Relaxed surfaces of Sc2Zr3C4 (C2/m)

Miller indices refer to the conventional cell with roughly a = 11.0 Å, b = 3.3 Å, c = 8.2 Å, beta = 120.6°. A slab's termination, or an adsorbate's site, needn't be the most stable one. Unless it was free, the lattice is the bulk crystal's, which may come from another functional.

A (31-2) slab (20 C, 10 Sc and 15 Zr atoms), relaxed in PBEsol:
45
Lattice="7.3575 0 0 -0.1102 7.3893 0 0 0 24.635" pbc="T T F"
Sc 2.801 6.086 7.502
C 2.189 0.762 7.65
Sc 4.465 1.332 7.741
C 6.644 2.235 7.66
Zr 1.345 2.919 7.719
Zr 5.932 4.459 7.749
C 0.664 5.163 7.667
C 5.046 6.585 7.702
Zr -0.102 7.383 7.731
Sc 2.205 0.821 9.873
C 1.479 2.973 9.913
C 5.863 4.422 9.943
C 4.406 1.417 10.003
Zr 6.609 2.196 9.998
Zr 0.656 5.157 9.991
Zr 5.124 6.635 9.993
C -0.079 7.359 9.963
Sc 3.699 3.557 10.083
Sc 1.453 3.03 12.197
Zr 4.507 1.44 12.326
C 6.645 2.168 12.319
C 3.668 3.612 12.346
Zr 5.88 4.392 12.318
C 0.734 5.173 12.289
C 5.114 6.617 12.316
Zr -0.105 7.345 12.309
Sc 2.949 5.754 12.438
Zr 6.636 2.149 14.642
Zr 3.746 3.627 14.644
Sc 0.703 5.227 14.552
Zr 5.151 6.589 14.637
C -0.004 7.368 14.632
C 4.481 1.426 14.672
C 5.897 4.362 14.692
C 2.923 5.812 14.722
Sc 2.308 0.574 14.762
Sc 0.047 0.063 16.894
Zr 4.503 1.402 16.904
C 6.714 2.199 16.933
Zr 5.827 4.326 16.886
Zr 3.057 5.866 16.916
C 2.323 0.634 16.985
C 3.738 3.622 16.968
C 5.115 6.55 16.975
Sc 1.601 2.698 17.133

A (001) slab (8 C, 4 Sc and 6 Zr atoms), relaxed in PBEsol:
18
Lattice="3.2974 0 0 -1.6487 5.491 0 0 0 27.537" pbc="T T F"
Sc 0 5.163 7.623
C 0 0.986 8.138
Zr 1.649 2.462 8.927
C 0 3.984 9.511
Zr 0 0.01 10.286
C 1.649 1.539 10.947
Zr 0 3.038 11.609
C 1.649 4.503 12.365
Sc 1.649 0.416 13.004
Sc 1.649 3.737 14.533
C 0 5.142 15.172
Zr 0 1.116 15.928
C 1.649 2.614 16.59
Zr 0 4.143 17.251
C 0 0.17 18.026
Zr 1.649 1.691 18.61
C 0 3.167 19.399
Sc 1.649 4.481 19.914

A (201) slab (16 C, 8 Sc and 12 Zr atoms), relaxed in PBEsol:
36
Lattice="3.2974 0 0 1.6487 11.9433 0 0 0 27.23" pbc="T T F"
Sc 1.649 9.289 7.584
C 3.297 7.889 7.842
Zr 1.649 6.25 8.147
C 3.297 4.744 8.497
Zr 1.649 3.105 8.872
C 3.297 1.503 9.153
Zr 3.297 11.832 9.468
C 1.649 10.174 9.583
Sc 3.297 8.619 10.03
Sc 3.297 5.062 10.768
C 1.649 3.526 11.053
Zr 3.297 1.89 11.352
C 1.649 0.283 11.649
Zr 1.649 10.577 11.996
C 3.297 8.937 12.306
Zr 1.649 7.347 12.689
C 3.297 5.705 12.956
Sc 1.649 4.207 13.263
Sc 1.649 0.584 13.967
C 1.649 11.03 14.274
Zr 3.297 9.387 14.541
C 1.649 7.797 14.924
Zr 3.297 6.158 15.233
C 1.649 4.508 15.58
Zr 3.297 2.901 15.878
C 1.649 1.265 16.177
Sc 1.649 11.673 16.462
Sc 1.649 8.115 17.2
C 3.297 6.561 17.647
Zr 1.649 4.903 17.762
C 3.297 3.288 18.077
Zr 1.649 1.686 18.358
C 3.297 0.047 18.733
Zr 3.297 10.485 19.083
C 1.649 8.846 19.388
Sc 3.297 7.445 19.646

A (101) slab (20 C, 10 Sc and 15 Zr atoms), relaxed in PBEsol:
45
Lattice="3.2974 0 0 0 16.6945 0 0 0 24.3812" pbc="T T F"
Sc 0 0.375 7.577
C 1.649 1.843 7.561
Zr 0 3.5 7.638
C 1.649 5.137 7.648
C 1.649 8.434 7.628
Zr 0 10.009 7.574
C 1.649 11.636 7.631
Sc 0 13.125 7.627
Zr 0 6.773 7.673
C 0 0.097 9.819
C 0 13.465 9.814
Zr 1.649 1.786 9.87
C 0 3.469 9.881
Zr 1.649 5.096 9.875
C 0 6.761 9.901
Sc 1.649 8.322 9.914
Sc 1.649 11.899 9.902
Zr 1.649 15.126 9.889
Zr 0 0.088 12.095
C 1.649 15.153 12.146
C 1.649 1.736 12.195
Sc 0 3.28 12.191
Sc 0 6.979 12.19
C 1.649 8.522 12.187
C 1.649 11.8 12.235
Zr 0 13.476 12.191
Zr 0 10.17 12.286
Sc 1.649 1.936 14.467
C 0 3.498 14.48
Zr 1.649 5.162 14.506
C 0 6.789 14.5
Zr 1.649 8.472 14.511
Zr 1.649 11.827 14.492
Sc 1.649 15.054 14.479
C 0 10.161 14.562
C 0 13.488 14.567
Zr 0 3.485 16.709
C 1.649 5.121 16.733
Zr 0 6.758 16.744
Zr 0 0.249 16.807
C 1.649 1.824 16.753
C 1.649 8.415 16.82
Sc 0 9.883 16.804
Sc 0 13.828 16.754
C 1.649 15.317 16.751

A (51-3) slab (24 C, 12 Sc and 18 Zr atoms), relaxed in PBEsol:
54
Lattice="7.3575 0 0 -0.8491 9.8684 0 0 0 25.2196" pbc="T T F"
Zr 1.183 9.808 7.553
C -0.743 9.131 7.785
C 2.097 7.92 8.021
Sc 4.422 8.46 8.002
Sc 2.818 5.854 8.436
Zr -0.108 7.109 8.357
C 5.032 6.404 8.498
C 0.679 5.007 8.811
Zr 5.903 4.348 9.066
Zr 1.334 2.91 9.367
C 6.61 2.256 9.488
C 2.217 0.771 9.554
Sc 4.473 1.388 9.756
Zr 7.346 0.007 9.946
C 4.323 9.16 10.122
Sc 2.122 8.516 10.188
C -0.063 7.703 10.527
Zr 5.116 7.005 10.72
Zr 0.665 5.581 11.069
C 5.855 4.858 11.201
C 1.487 3.422 11.492
Sc 3.688 4.052 11.518
Zr 6.615 2.686 11.747
Sc 2.193 1.322 11.924
C 4.389 1.939 11.922
C 0.042 0.521 12.264
Zr 4.393 9.683 12.448
Zr -0.101 8.258 12.772
C 5.098 7.552 12.956
C 0.752 6.134 13.298
Sc 2.947 6.751 13.296
Zr 5.883 5.387 13.472
Sc 1.452 4.02 13.702
C 3.654 4.651 13.728
C 6.643 3.215 14.018
Zr 4.476 2.492 14.15
Zr 0.024 1.067 14.5
C 5.204 0.37 14.693
Sc 2.17 9.425 15.031
C -0.031 8.781 15.097
Zr 5.153 8.066 15.274
Sc 0.668 6.685 15.464
C 5.888 5.816 15.731
C 2.924 7.301 15.665
Zr 3.806 5.162 15.852
Zr 6.595 3.724 16.154
C 4.462 3.065 16.409
C 0.109 1.668 16.722
Sc 2.323 2.219 16.784
Zr 5.248 0.964 16.863
C 3.044 0.152 17.199
Sc -0.13 9.481 17.218
C 5.035 8.81 17.435
Zr 3.109 8.133 17.666

A (111) slab (16 C, 8 Sc and 12 Zr atoms), relaxed in PBEsol with the first 18 atoms held:
36
Lattice="5.7331 0 0 -2.7033 8.2807 0 0 0 24.455" pbc="T T F"
Sc 3.928 0.093 10.222
Zr 0.935 1.716 10.187
Zr 3.837 3.32 10.219
Sc -1.988 6.547 10.217
Zr 1.005 4.924 10.252
C 1.923 6.633 11.544
C 4.802 1.667 11.582
C 1.904 3.322 11.56
C -0.913 4.978 11.566
Sc 2.98 1.753 12.909
Zr -0.013 3.376 12.873
Zr 2.888 4.98 12.906
Zr 0.056 6.584 12.939
Sc 2.797 8.207 12.904
C 3.678 0.012 14.231
C 0.956 4.982 14.246
C 3.854 3.327 14.268
C -1.861 6.638 14.253
Sc -0.994 4.89 7.582
Sc 2.072 6.659 7.587
Zr 1.867 0.06 7.687
Zr 4.786 1.659 7.65
Zr 1.937 3.312 7.654
C 2.885 1.643 8.801
C 0.029 3.3 8.794
C 2.855 4.966 8.772
C -2.687 8.279 8.792
Zr -0.893 4.967 15.414
Sc 2.022 3.588 15.541
Zr -0.904 8.19 15.478
Zr 1.933 6.643 15.612
Sc 4.491 1.663 15.682
C 0.983 1.816 16.46
C 2.302 1.768 16.631
C -1.61 6.537 16.93
C -0.281 6.561 16.906

A (100) slab (24 C, 12 Sc and 18 Zr atoms), relaxed in PBEsol:
54
Lattice="6.5948 0 0 0 8.1779 0 0 0 29.19" pbc="T T F"
Zr 0 7.839 7.646
C 1.525 6.757 8.549
C 5.07 6.758 8.55
Sc 1.704 2.525 8.656
Sc 4.89 2.526 8.658
C 0 1.222 9.181
Zr 3.297 5.509 9.369
C 3.296 1.421 9.55
Zr 0 5.427 9.513
C 1.658 4.032 10.234
C 4.938 4.031 10.236
Zr 1.669 8.053 10.298
Zr 4.926 8.053 10.298
Sc 0.002 2.784 11.207
Sc 3.296 2.833 11.242
C 3.298 6.753 11.206
C 6.594 6.773 11.3
Zr 1.649 5.382 12.257
Zr 4.946 5.38 12.256
C 0.001 3.998 13.16
C 3.296 4.019 13.189
Sc 0.001 7.965 13.275
Sc 3.295 7.964 13.279
Zr 1.647 2.686 14.155
Zr 4.948 2.68 14.153
C 1.651 6.708 14.158
C 4.943 6.709 14.165
C 3.3 1.28 15.025
C 6.592 1.281 15.032
Zr 0.002 5.303 15.035
Zr 3.295 5.309 15.037
Sc 1.647 0.025 15.915
Sc 4.948 0.025 15.911
C 1.648 3.991 16.03
C 4.948 3.97 16.001
Zr -0.001 2.608 16.933
Zr 3.298 2.609 16.934
C 1.65 1.216 17.89
Sc 4.947 5.156 17.948
C 4.946 1.236 17.984
Sc 1.646 5.205 17.983
Zr 3.318 8.114 18.892
Zr 6.575 8.114 18.892
C 3.305 3.958 18.954
C 6.586 3.957 18.956
C 4.947 6.568 19.64
Zr 1.649 2.562 19.677
Zr 4.947 2.48 19.821
C 1.648 6.767 20.009
Sc 3.353 5.463 20.531
Sc 6.539 5.464 20.534
C 0.124 1.232 20.641
C 3.173 1.232 20.64
Zr 1.648 0.15 21.544
